Relaxed surfaces of NiPd3Ge4 (P21/m)

Miller indices refer to the conventional cell with roughly a = 5.6 Å, b = 3.5 Å, c = 12.3 Å, beta = 90.2°. A slab's termination, or an adsorbate's site, needn't be the most stable one. Unless it was free, the lattice is the bulk crystal's, which may come from another functional.

A (012) slab (24 Ge, 6 Ni and 18 Pd atoms), relaxed in r2SCAN:
48
Lattice="5.6704 0 0 -0.0211 14.2213 0 0 0 22.554" pbc="T T F"
Ge 0.882 2.449 7.347
Ge 1.749 5.944 7.311
Ge 0.976 9.601 7.269
Ge 1.758 13.245 7.349
Pd 2.787 3.858 8.18
Pd -0.002 7.403 8.188
Pd 2.794 11.057 8.205
Ni 0.049 0.387 8.305
Pd 2.771 1.07 8.427
Pd 2.755 8.133 8.363
Pd 0.047 11.776 8.401
Ni 0.082 4.563 8.471
Ge 3.895 5.952 9.062
Ge 4.613 9.604 9.098
Ge 3.93 13.237 9.139
Ge 4.677 2.514 9.171
Ge 1 0.883 10.34
Ge 1.636 4.348 10.299
Ge 1.098 8.021 10.312
Ge 1.693 11.641 10.35
Pd 2.838 2.329 11.139
Pd 5.612 5.895 11.1
Ni 5.634 13.068 11.123
Pd 2.868 9.53 11.154
Ni 0.016 2.911 11.431
Pd 2.781 6.449 11.4
Pd 2.812 13.65 11.415
Pd 0.037 10.085 11.454
Ge 4.671 0.875 12.213
Ge 3.956 4.338 12.204
Ge 4.551 7.958 12.242
Ge 4.014 11.631 12.255
Ge 1.719 2.743 13.415
Ge 0.972 13.465 13.383
Ge 1.036 6.375 13.456
Ge 1.754 10.027 13.492
Pd 2.899 0.688 14.127
Ni 5.567 11.416 14.083
Ni 5.621 1.371 14.249
Pd 5.602 4.204 14.153
Pd 2.894 7.846 14.191
Pd 2.856 4.922 14.349
Pd 5.652 8.576 14.366
Pd 2.863 12.122 14.374
Ge 3.892 2.734 15.205
Ge 3.9 10.035 15.242
Ge 4.767 13.531 15.207
Ge 4.673 6.378 15.285

A (012) slab with CO added as an adsorbate (1 C, 24 Ge, 6 Ni, 1 O and 18 Pd atoms), relaxed in r2SCAN with the first 28 atoms held:
50
Lattice="5.6704 0 0 -0.0211 14.2213 0 0 0 22.554" pbc="T T F"
Ge 0.976 9.601 6.019
Ge 0.882 2.449 6.097
Ge 1.749 5.944 6.061
Ge 1.758 13.245 6.099
Pd 2.787 3.858 6.93
Pd -0.002 7.403 6.938
Pd 2.794 11.057 6.955
Ni 0.049 0.387 7.055
Pd 2.755 8.133 7.113
Pd 2.771 1.07 7.177
Ni 0.082 4.563 7.221
Pd 0.047 11.776 7.151
Ge 3.895 5.952 7.812
Ge 4.613 9.604 7.848
Ge 4.677 2.514 7.921
Ge 3.93 13.237 7.889
Ge 1.636 4.348 9.049
Ge 1 0.883 9.09
Ge 1.098 8.021 9.062
Ge 1.693 11.641 9.1
Pd 2.838 2.329 9.889
Pd 5.612 5.895 9.85
Pd 2.868 9.53 9.904
Ni 5.634 13.068 9.873
Pd 2.781 6.449 10.15
Ni 0.016 2.911 10.181
Pd 0.037 10.085 10.204
Pd 2.812 13.65 10.165
Ge 3.943 4.344 10.935
Ge 4.686 0.883 11.048
Ge 4.539 7.965 11.003
Ge 4.01 11.631 10.992
Ge 1.685 2.741 12.108
Ge 0.926 13.451 12.126
Ge 0.997 6.384 12.214
Ge 1.717 9.984 12.238
Ni 5.534 11.389 12.83
Pd 2.907 0.675 12.871
Pd 5.557 4.195 12.861
Pd 2.866 7.832 12.942
Pd 2.816 4.938 13.062
Pd 5.611 8.567 13.141
Pd 2.777 12.085 13.07
Ni 5.645 1.364 13.245
Ge 3.74 2.774 13.974
Ge 4.636 6.359 14.044
Ge 3.849 10.023 14.022
Ge 4.667 13.381 13.983
C 0.542 1.507 14.922
O 0.881 1.589 16.011

A (012) slab with CO added as an adsorbate (1 C, 24 Ge, 6 Ni, 1 O and 18 Pd atoms), relaxed in r2SCAN with the first 28 atoms held:
50
Lattice="5.6704 0 0 -0.0211 14.2213 0 0 0 22.554" pbc="T T F"
Ge 0.976 9.601 6.019
Ge 0.882 2.449 6.097
Ge 1.749 5.944 6.061
Ge 1.758 13.245 6.099
Pd 2.787 3.858 6.93
Pd -0.002 7.403 6.938
Pd 2.794 11.057 6.955
Ni 0.049 0.387 7.055
Pd 2.755 8.133 7.113
Pd 2.771 1.07 7.177
Ni 0.082 4.563 7.221
Pd 0.047 11.776 7.151
Ge 3.895 5.952 7.812
Ge 4.613 9.604 7.848
Ge 4.677 2.514 7.921
Ge 3.93 13.237 7.889
Ge 1.636 4.348 9.049
Ge 1 0.883 9.09
Ge 1.098 8.021 9.062
Ge 1.693 11.641 9.1
Pd 2.838 2.329 9.889
Pd 5.612 5.895 9.85
Pd 2.868 9.53 9.904
Ni 5.634 13.068 9.873
Pd 2.781 6.449 10.15
Ni 0.016 2.911 10.181
Pd 0.037 10.085 10.204
Pd 2.812 13.65 10.165
Ge 4.681 0.881 10.953
Ge 3.967 4.341 10.967
Ge 4.557 7.957 10.974
Ge 3.987 11.633 11.11
Ge 1.019 13.46 12.057
Ge 1.753 2.743 12.18
Ge 1.072 6.347 12.207
Ge 1.806 10.026 12.232
Pd 2.94 0.672 12.834
Ni 5.59 11.411 12.833
Pd 5.622 4.187 12.904
Pd 2.936 7.833 12.935
Ni 5.655 1.385 12.978
Pd 2.886 4.911 13.117
Pd 0.056 8.539 13.07
Pd 2.866 12.116 13.396
Ge 4.917 13.558 13.935
Ge 3.919 2.71 13.97
Ge 4.008 9.941 14.012
Ge 4.713 6.358 14.053
C 2.21 12.326 15.248
O 1.921 12.398 16.345

A (012) slab (24 Ge, 6 Ni and 18 Pd atoms), relaxed in HSE06+D4 with the first 28 atoms held:
48
Lattice="5.6704 0 0 -0.0211 14.2213 0 0 0 22.554" pbc="T T F"
Ge 0.976 9.601 6.019
Ge 0.882 2.449 6.097
Ge 1.749 5.944 6.061
Ge 1.758 13.245 6.099
Pd 2.787 3.858 6.93
Pd -0.002 7.403 6.938
Pd 2.794 11.057 6.955
Ni 0.049 0.387 7.055
Pd 2.755 8.133 7.113
Pd 2.771 1.07 7.177
Ni 0.082 4.563 7.221
Pd 0.047 11.776 7.151
Ge 3.895 5.952 7.812
Ge 4.613 9.604 7.848
Ge 4.677 2.514 7.921
Ge 3.93 13.237 7.889
Ge 1.636 4.348 9.049
Ge 1 0.883 9.09
Ge 1.098 8.021 9.062
Ge 1.693 11.641 9.1
Pd 2.838 2.329 9.889
Pd 5.612 5.895 9.85
Pd 2.868 9.53 9.904
Ni 5.634 13.068 9.873
Pd 2.781 6.449 10.15
Ni 0.016 2.911 10.181
Pd 0.037 10.085 10.204
Pd 2.812 13.65 10.165
Ge 4.668 0.88 10.901
Ge 3.941 4.339 10.869
Ge 4.565 7.957 10.905
Ge 3.995 11.627 10.927
Ge 0.991 13.514 12.046
Ge 1.703 2.794 12.09
Ge 1.043 6.432 12.126
Ge 1.748 10.089 12.165
Ni 5.574 11.476 12.738
Pd 2.892 0.747 12.795
Pd 5.601 4.269 12.798
Pd 2.895 7.906 12.83
Ni 5.628 1.428 12.915
Pd 2.847 4.983 13.001
Pd -0.004 8.626 13.018
Pd 2.854 12.181 13.041
Ge 3.884 2.799 13.793
Ge 3.901 10.08 13.819
Ge 4.766 13.585 13.815
Ge 4.671 6.434 13.896

A (012) slab with CO added as an adsorbate (1 C, 24 Ge, 6 Ni, 1 O and 18 Pd atoms), relaxed in HSE06+D4 with the first 28 atoms held:
50
Lattice="5.6704 0 0 -0.0211 14.2213 0 0 0 22.554" pbc="T T F"
Ge 0.976 9.601 6.019
Ge 0.882 2.449 6.097
Ge 1.749 5.944 6.061
Ge 1.758 13.245 6.099
Pd 2.787 3.858 6.93
Pd -0.002 7.403 6.938
Pd 2.794 11.057 6.955
Ni 0.049 0.387 7.055
Pd 2.755 8.133 7.113
Pd 2.771 1.07 7.177
Ni 0.082 4.563 7.221
Pd 0.047 11.776 7.151
Ge 3.895 5.952 7.812
Ge 4.613 9.604 7.848
Ge 4.677 2.514 7.921
Ge 3.93 13.237 7.889
Ge 1.636 4.348 9.049
Ge 1 0.883 9.09
Ge 1.098 8.021 9.062
Ge 1.693 11.641 9.1
Pd 2.838 2.329 9.889
Pd 5.612 5.895 9.85
Pd 2.868 9.53 9.904
Ni 5.634 13.068 9.873
Pd 2.781 6.449 10.15
Ni 0.016 2.911 10.181
Pd 0.037 10.085 10.204
Pd 2.812 13.65 10.165
Ge 3.926 4.345 10.856
Ge 4.555 7.963 10.918
Ge 3.991 11.627 10.92
Ge 4.683 0.89 10.984
Ge 1.668 2.796 12.029
Ge 0.952 13.495 12.036
Ge 1.011 6.437 12.127
Ge 1.716 10.045 12.166
Ni 5.546 11.455 12.732
Pd 2.889 0.732 12.777
Pd 5.55 4.26 12.763
Pd 2.87 7.887 12.843
Pd 2.802 4.993 12.977
Pd 5.63 8.607 13.047
Pd 2.774 12.141 13.008
Ni 5.641 1.433 13.143
Ge 3.724 2.826 13.83
Ge 4.668 13.47 13.817
Ge 4.633 6.403 13.905
Ge 3.856 10.062 13.855
C 0.516 1.625 14.823
O 0.857 1.741 15.899
